Relaxed structures: C2/m NbAs2(20-1) on I-42d CdSiAs2(110)

2 cells of NbAs2(20-1) on 1 of CdSiAs2(110), with [112] along [1-11]; the film is strained by +1.0% and −3.4% in the plane and +1.0% along its normal. The learned potential PET-MAD placed the film on the substrate, for up to three pairs of terminations. DFT then relaxed up to 6 Å on each side of the interface, with the rest of the substrate held and the rest of the film rigid, and the same atoms of each slab alone.

The interface (46 As, 11 Cd, 12 Nb and 11 Si atoms), relaxed in r2SCAN+rVV10:
80
Lattice="6.8707 0 0 -1.8043 6.6295 0 0 0 50.4" pbc="T T F"
As 2.677 6.015 7.518
As -0.189 2.437 8.014
Cd 2.218 3.59 8.413
Si 6.366 0.138 8.47
As -0.794 5.722 9.9
Cd 1.731 6.607 9.988
Si 5.933 3.349 10.057
As 3.702 2.596 10.317
As 0.249 2.643 12.007
Cd 0.019 0.017 12.193
Si 2.505 3.314 12.204
As 2.62 5.673 12.334
As 3.515 2.352 14.099
Si 3.435 0 14.268
Cd -0.902 3.315 14.268
As -0.618 5.935 14.436
As 2.818 5.935 16.185
Si 0 0 16.353
Cd 2.533 3.315 16.353
As 0.08 2.352 16.522
As -0.822 5.667 18.271
Cd 3.435 0 18.439
Si -0.902 3.315 18.439
As 3.72 2.62 18.608
As 0.285 2.62 20.357
Cd 0 0 20.525
Si 2.533 3.315 20.525
As 2.613 5.667 20.694
As 3.515 2.352 22.443
Si 3.435 0 22.611
Cd -0.902 3.315 22.611
As -0.618 5.935 22.78
As 2.852 5.886 24.502
Si 0.003 0.04 24.676
Cd 2.549 3.265 24.728
As 0.068 2.392 24.875
As -0.806 5.722 26.588
Si 5.861 3.381 26.738
Cd 1.745 6.545 26.794
As 3.705 2.514 26.971
As 0.269 2.694 28.569
Cd 6.662 0.092 28.691
Si 2.591 3.058 28.995
As 2.573 5.412 29.148
As 1.274 0.151 30.886
As 4.933 1.144 31.014
As 0.349 3.47 30.959
As 3.997 4.452 31.097
Nb 2.659 2.303 31.641
Nb 1.746 5.641 31.723
Nb 0.006 1.605 32.835
Nb -0.913 4.971 32.825
As 4.578 2.775 33.373
As 3.662 6.129 33.419
As 2.319 0.46 33.65
As 1.42 3.765 33.613
As 0.229 1.682 35.559
As -0.672 5.007 35.553
As 3.949 2.662 35.751
As 3.047 5.977 35.751
Nb 2.555 0.517 36.363
Nb 1.653 3.832 36.363
Nb 5.873 3.141 37.499
Nb 4.971 6.456 37.499
As 4.48 1 38.107
As 3.578 4.315 38.107
As 1.311 1.966 38.319
As 0.409 5.281 38.319
As -0.79 3.179 40.227
As -1.692 6.494 40.227
As 3.852 0.85 40.421
As 2.949 4.165 40.421
Nb 1.559 2.018 41.023
Nb 0.657 5.333 41.023
Nb 5.733 1.316 42.167
Nb 4.831 4.631 42.167
As 3.485 2.488 42.807
As 2.583 5.803 42.807
As 1.144 0.141 42.93
As 0.242 3.456 42.93

The strained slab of C2/m NbAs2(20-1) alone (24 As and 12 Nb atoms), relaxed in r2SCAN+rVV10:
36
Lattice="6.8707 0 0 -1.8043 6.6295 0 0 0 25.6" pbc="T T F"
As 1.223 0.172 6.785
As 4.914 1.152 6.849
As 0.321 3.487 6.785
As 4.012 4.466 6.849
Nb 2.658 2.325 7.556
Nb 1.755 5.64 7.556
Nb -0.002 1.627 8.71
Nb -0.904 4.942 8.71
As 4.571 2.8 9.254
As 3.668 6.115 9.254
As 2.336 0.464 9.473
As 1.434 3.779 9.473
As 0.234 1.677 11.424
As -0.668 4.992 11.424
As 3.955 2.654 11.617
As 3.053 5.969 11.617
Nb 2.561 0.509 12.229
Nb 1.659 3.823 12.229
Nb 5.879 3.133 13.365
Nb 4.977 6.447 13.365
As 4.486 0.992 13.973
As 3.583 4.306 13.973
As 1.317 1.958 14.185
As 0.415 5.273 14.185
As -0.784 3.171 16.094
As -1.686 6.485 16.094
As 3.858 0.841 16.287
As 2.955 4.156 16.287
Nb 1.565 2.009 16.89
Nb 0.663 5.324 16.89
Nb 5.739 1.308 18.033
Nb 4.837 4.623 18.033
As 3.491 2.479 18.674
As 2.589 5.794 18.674
As 1.15 0.133 18.796
As 0.248 3.448 18.796
